Relaxed structures: amorphous Co61P21Ta18

A learned potential made each cell by melting and quenching, and DFT then relaxed it at 0 K.

A cell of the glass, with its volume free (Co61P21Ta18), relaxed in r2SCAN:
100
Lattice="10.5951 0 0 0 10.5951 0 0 0 10.5951" pbc="T T T"
Co 8.14 6.51 0.153
Ta 5.519 0.531 0.402
Co 8.542 0.272 0.63
P 5.148 3.275 0.593
P 10.012 2.252 0.852
Co 3.394 4.829 0.94
Co 7.066 2.378 1.042
Co 2.924 7.521 0.982
Co 10.08 5.3 1.076
P 5.012 6.761 1.088
Ta 10.388 7.831 1.108
Co 1.403 1.344 1.239
Ta 7.017 8.645 1.206
P 7.796 5.063 1.727
P 3.41 0.632 1.787
P 10.414 10.487 1.927
Co 0.916 3.629 2.046
Co 1.802 9.605 2.014
Co 5.668 4.61 2.11
Co 1.52 5.822 2.115
Co 8.977 3.285 2.414
P 7.244 0.449 2.496
Co 8.497 6.984 2.591
Ta 3.326 2.941 2.716
Ta 4.304 8.891 2.694
Co 8.818 9.407 2.821
Co 5.124 0.688 3.117
Co 6.107 6.899 3.062
Co 1.62 7.763 3.151
Co 6.876 2.458 3.492
Ta 3.761 6.068 3.464
Ta 0.332 1.985 3.726
Ta 9.986 5.316 3.689
Co 7.448 4.842 3.847
Co 6.541 9.269 3.832
Co 2.582 0.511 3.936
Co 0.292 9.977 4.017
P 5.253 3.83 4.083
P 1.709 4.168 4.168
Co 8.667 0.887 4.31
Co 10.181 7.72 4.329
P 8.716 3.12 4.778
Co 4.245 1.941 5.034
Co 1.615 6.154 5.016
Ta 7.655 7.125 5.106
Co 4.977 7.788 5.066
P 8.765 9.407 5.082
Co 4.527 10.052 5.086
Co 6.443 0.782 5.167
Ta 2.34 8.673 5.247
Co 5.731 5.487 5.416
Co 3.531 4.305 5.46
Co 1.869 2.464 5.722
Co 0.084 4.163 5.669
P 0.976 0.391 5.768
Co 8.27 4.793 6.236
Co 9.99 1.959 6.309
Ta 6.214 3.039 6.278
P 3.806 6.413 6.299
Co 6.542 9.207 6.31
Co 10.481 9.134 6.496
Co 2.98 0.376 6.577
Ta 10.217 6.532 6.589
P 5.263 0.665 6.98
Ta 8.163 0.48 7.057
Co 6.164 6.877 7.284
Co 2.03 7.404 7.303
Ta 1.903 4.955 7.409
Co 8.299 8.396 7.607
Ta 4.36 8.802 7.624
P 0.884 2.598 7.728
Co 4.754 4.79 7.713
Ta 3.511 2.57 7.778
Co 8.088 2.854 7.855
Co 10.016 4.187 7.971
Co 1.75 9.693 8.112
P 6.853 4.724 8.207
Co 8.404 6.216 8.324
P 9.979 9.983 8.445
Co 0.098 7.83 8.836
Co 6.508 9.895 8.819
Co 4.153 0.38 8.872
Co 3.941 6.752 9.068
Co 1.711 1.168 9.2
Co 9.784 1.57 9.181
Co 5.86 2.771 9.179
P 3.355 4.595 9.421
Co 6.49 7.552 9.412
P 7.535 1.278 9.451
P 10.177 5.745 9.495
P 2.267 8.121 9.531
Co 8.686 8.718 9.903
Ta 1.109 3.549 10.08
Ta 8.436 3.902 10.13
Co 5.69 5.244 10.165
Co 1.574 6.092 10.164
Co 4.809 8.754 10.42
Co 0.309 10.063 10.382
Co 3.45 2.209 10.525
Co 2.801 10.08 10.556

A cell of the glass, with its volume free (Co61P21Ta18), relaxed in r2SCAN:
100
Lattice="10.6223 0 0 0 10.6223 0 0 0 10.6223" pbc="T T T"
Co 10.355 1.804 0.074
P 7.186 6.201 0.058
Co 3.108 6.652 0.238
Ta 1.933 3.726 0.298
P 3.549 8.849 0.265
Co 5.207 10.442 0.263
Co 7.596 0.822 0.386
P 10.296 5.089 0.453
Co 4.371 4.322 0.606
Co 6.562 3.21 0.738
Co 9.56 9.813 0.789
Co 0.267 7.714 0.951
P 8.652 2.703 1.07
Co 1.6 9.669 1.078
Co 3.594 1.992 1.217
Co 8.378 4.942 1.544
Co 5.274 8.212 1.542
P 5.693 1.381 1.644
Co 8.094 7.695 1.563
Co 5.906 5.765 1.713
Co 1.272 5.673 1.901
Ta 1.285 1.251 2.053
Co 10.518 3.503 2.118
P 3.556 5.657 2.154
Co 9.3 1.048 2.398
Co 2.581 7.743 2.424
Ta 7.279 9.983 2.382
Ta 3.671 10.138 2.471
Co 2.403 3.663 2.671
Co 9.786 6.576 2.892
Co 7.627 3.021 2.999
Ta 5.131 3.546 3.044
P 6.622 7.524 3.122
Ta 0.273 9.152 3.09
Co 3.352 1.654 3.648
P 9.049 4.536 3.643
Co 4.703 6.788 3.656
Co 5.791 1.021 3.792
Co 7.19 5.536 3.903
Co 8.48 8.2 4.026
Co 5.333 9.145 4.02
P 0.938 6.915 4.108
P 7.927 1.177 4.18
Co 2.703 5.565 4.235
Co 1.149 2.414 4.349
Co 0.411 4.722 4.279
Co 1.686 0.035 4.721
Co 9.459 2.657 4.806
P 3.18 3.479 4.783
Co 9.672 10.586 4.767
Ta 2.877 8.424 4.922
P 4.037 0.132 5.014
Co 5.101 4.744 5.163
Co 6.912 2.953 5.289
Co 7.148 10.034 5.255
Ta 9.363 6.306 5.722
Ta 6.474 7.522 5.691
P 3.958 6.453 5.788
Co 0.53 8.646 5.923
P 8.942 8.898 6.038
P 0.377 1.126 6.077
P 7.039 5.042 6.085
Co 3.091 1.839 6.176
Co 1.257 6.225 6.207
Co 5.659 1.042 6.282
Ta 0.318 3.696 6.536
Co 4.853 9.397 6.521
Co 3.146 4.498 6.65
Ta 8.2 1.136 6.829
Co 8.485 3.878 7.179
Ta 5.384 3.252 7.341
Co 5.253 5.895 7.437
Ta 2.061 10.116 7.391
Co 7.565 9.131 7.614
Ta 2.981 7.275 7.914
P 4.278 0.839 8.006
Co 10.038 5.778 8.049
P 1.65 5.088 8.136
P 5.69 8.096 8.085
Co 0.418 1.324 8.242
Ta 7.635 6.348 8.195
Ta 2.52 2.611 8.406
Ta 10.089 8.323 8.394
Co 6.31 0.324 8.729
P 9.26 2.474 8.698
Co 4.143 9.44 8.891
Co 8.868 0.142 9.148
Co 7.103 2.423 9.083
Co 3.682 4.929 9.088
Co 0.222 3.807 9.237
Co 5.98 4.523 9.449
Co 1.799 8.695 9.532
Co 4.705 2.33 9.729
Co 8.446 4.383 9.718
Co 1.038 6.271 9.808
Co 5.245 6.827 9.809
P 0.431 10.375 9.807
Co 2.615 0.612 10.007
Ta 7.262 8.915 10.119
Co 9.203 6.792 10.185

A cell of the glass, with its volume free (Co61P21Ta18), relaxed in r2SCAN:
100
Lattice="10.6255 0 0 0 10.6255 0 0 0 10.6255" pbc="T T T"
Co 5.842 7.357 0.125
P 2.294 3.956 0.181
Co 3.411 7.757 0.167
Ta 2.739 10.365 0.293
Co 5.105 0.599 0.425
Co 1.289 2.015 0.411
Ta 10.029 6.58 0.501
Co 1.833 6.113 0.648
Co 9.651 0.787 0.729
Ta 7.156 5.159 0.759
P 7.3 1.229 0.942
Co 5.89 2.847 0.935
Ta 10.033 3.745 0.916
Ta 7.059 9.465 0.909
P 10.531 9.382 1.291
Ta 3.55 2.029 1.889
Co 4.591 8.949 1.865
Co 4.843 6.25 2.022
Co 1.854 8.561 1.971
Co 1.176 0.426 2.235
Co 3.03 4.527 2.206
Co 8.809 8.327 2.25
Co 8.019 2.953 2.312
P 6.746 7.282 2.374
P 5.2 4.079 2.547
Co 8.827 5.598 2.612
P 2.831 6.702 2.612
Co 1.409 2.94 2.65
Co 8.155 0.328 2.809
P 9.983 1.566 2.815
Co 0.808 5.538 2.751
Co 5.325 0.543 2.873
P 10.18 7.189 3.438
Co 6.682 9.151 3.52
Co 10.112 3.617 3.578
Co 6.531 5.515 3.747
Ta 2.955 10.142 3.74
Ta 10.336 9.658 3.927
P 8.156 4.144 4.221
Ta 4.739 7.734 4.183
Co 4.118 5.181 4.285
Co 3.571 2.059 4.425
P 6.769 0.938 4.495
Co 6.108 3.136 4.526
Co 8.662 1.928 4.737
Ta 1.691 7.376 4.72
Ta 0.979 1.573 4.809
Ta 7.902 7.337 4.784
Co 10.073 5.592 4.881
Ta 1.782 4.321 4.96
Co 8.166 9.942 5.186
Co 5.176 10.295 5.199
P 4.296 3.747 5.921
Co 1.199 9.611 5.885
Co 9.985 7.974 6.121
Co 3.183 0.328 6.156
Co 10.038 3.417 6.225
Co 7.805 4.777 6.178
Co 3.542 8.649 6.159
Ta 5.639 5.955 6.302
Co 6.151 8.524 6.325
Co 3.16 6.272 6.438
Co 5.18 1.718 6.512
Co 9.648 0.785 6.629
Co 2.681 2.537 6.725
P 9.433 5.965 6.833
Co 7.023 0.349 6.981
Co 0.91 5.657 7.048
P 1.118 0.728 7.14
P 8.484 9.217 7.249
Co 8.078 2.545 7.438
Co 6.068 3.733 7.417
P 1.434 7.926 7.362
Co 7.767 7.077 7.48
P 1.03 3.548 7.699
Co 4.888 10.085 7.805
Co 10.502 9.534 8.118
Ta 3.42 4.528 8.229
P 3.915 1.33 8.327
Co 2.467 9.706 8.255
Ta 4.416 7.544 8.377
Co 10.176 7.045 8.666
Co 1.89 1.659 8.841
Co 6.047 1.676 8.916
Ta 8.707 4.754 8.889
Co 6.135 5.782 8.866
Co 6.911 8.968 8.875
Co 10.094 2.475 8.951
Co 2.129 6.662 8.977
Ta 8.397 0.485 9.1
Co 0.665 4.795 9.524
P 5.792 3.79 9.595
P 0.415 0.267 9.719
P 7.845 7.109 9.738
P 4.978 9.348 10.013
Co 3.91 2.627 10.089
Co 1.07 8.494 10.14
Co 8.04 2.804 10.268
Co 9.186 8.88 10.268
Co 4.2 5.357 10.503

A cell of the glass, with its volume free (Co61P21Ta18), relaxed in r2SCAN:
100
Lattice="10.6167 0 0 0 10.6167 0 0 0 10.6167" pbc="T T T"
Co 1.238 1.536 0.222
P 4.262 4.73 0.25
P 0.434 5.125 0.652
Co 2.241 3.928 0.763
Co 4.879 9.18 0.759
Co 5.045 1.058 0.856
Ta 9.354 1.148 0.923
Co 4.906 6.72 0.86
Co 8.976 8.203 0.861
Co 7.158 10.076 0.93
Co 0.289 9.867 0.992
Co 0.538 7.249 1.244
P 2.945 2.018 1.437
Co 6.979 2.329 1.433
Co 6.75 4.852 1.444
Co 2.776 10.448 1.454
Co 2.709 8.088 1.604
Co 10.575 3.209 1.709
Co 4.685 3.406 1.924
Co 9.307 5.672 1.856
Ta 7.123 7.391 2.238
P 8.489 3.751 2.367
Ta 3.093 5.619 2.482
P 4.613 10.052 2.822
Co 6.428 0.654 2.917
P 0.803 8.982 2.855
Ta 0.981 0.892 3.03
Ta 8.664 9.859 2.973
Co 4.464 7.835 3.105
Co 8.755 1.805 3.248
Co 2.226 3.282 3.174
Co 3.9 1.511 3.298
Co 5.556 5.575 3.28
Co 9.655 7.607 3.326
P 0.178 5.744 3.589
Co 1.743 7.235 3.734
Ta 6.502 3.039 3.791
Co 2.719 9.641 3.92
Co 6.355 9.176 4.014
Ta 0.083 3.249 4.24
Co 4.149 4.085 4.345
Ta 8.145 5.496 4.305
P 6.158 7.118 4.735
P 9.546 0.709 4.856
Co 0.038 9.38 4.939
Co 4.734 0.168 5.026
Co 4 6.623 5.023
Co 7.304 0.592 5.326
Ta 1.941 5.231 5.375
Ta 8.233 8.329 5.531
Co 8.537 2.867 5.552
Co 10.461 6.932 5.583
Ta 2.932 2.327 5.675
Co 0.856 0.977 5.828
P 5.609 1.957 5.875
Co 2.218 8.163 5.854
Co 6.412 4.16 6.071
P 9.809 4.825 6.086
P 2.667 10.321 6.068
P 4.297 4.798 6.428
Ta 4.953 8.687 6.504
Co 0.82 3.38 6.679
Co 5.887 6.394 6.94
Co 9.258 10.513 6.897
P 9.972 1.941 7.087
Co 8.297 6.044 7.163
P 7.179 9.952 7.22
Co 4.242 0.538 7.412
Co 3.259 6.557 7.413
Co 0.844 9.726 7.388
Co 9.733 8.004 7.646
Co 4.966 2.958 7.678
Co 0.501 5.6 7.694
P 1.279 7.555 7.723
Ta 7.419 1.898 7.754
Co 2.687 4.143 7.842
Co 9.168 3.816 7.928
Co 3.036 9.107 8.096
Co 1.724 1.489 8.183
Co 7.255 7.936 8.191
P 6.979 4.441 8.283
Co 4.71 5.188 8.806
Co 4.867 7.622 9.045
Co 5.975 9.996 9.034
Co 9.686 1.576 9.128
P 5.211 1.439 9.24
Ta 0.698 3.618 9.323
Ta 8.773 9.64 9.44
P 0.585 0.009 9.498
Co 3.373 2.729 9.605
Ta 9.593 6.442 9.643
Co 0.739 8.439 9.681
Co 3.4 0.239 9.761
Ta 2.332 6.226 9.838
Co 6.914 5.993 9.9
Co 7.314 1.261 10.07
Co 5.937 3.401 10.059
P 3.121 8.634 10.203
Ta 8.501 3.772 10.386
P 6.741 8.186 10.383
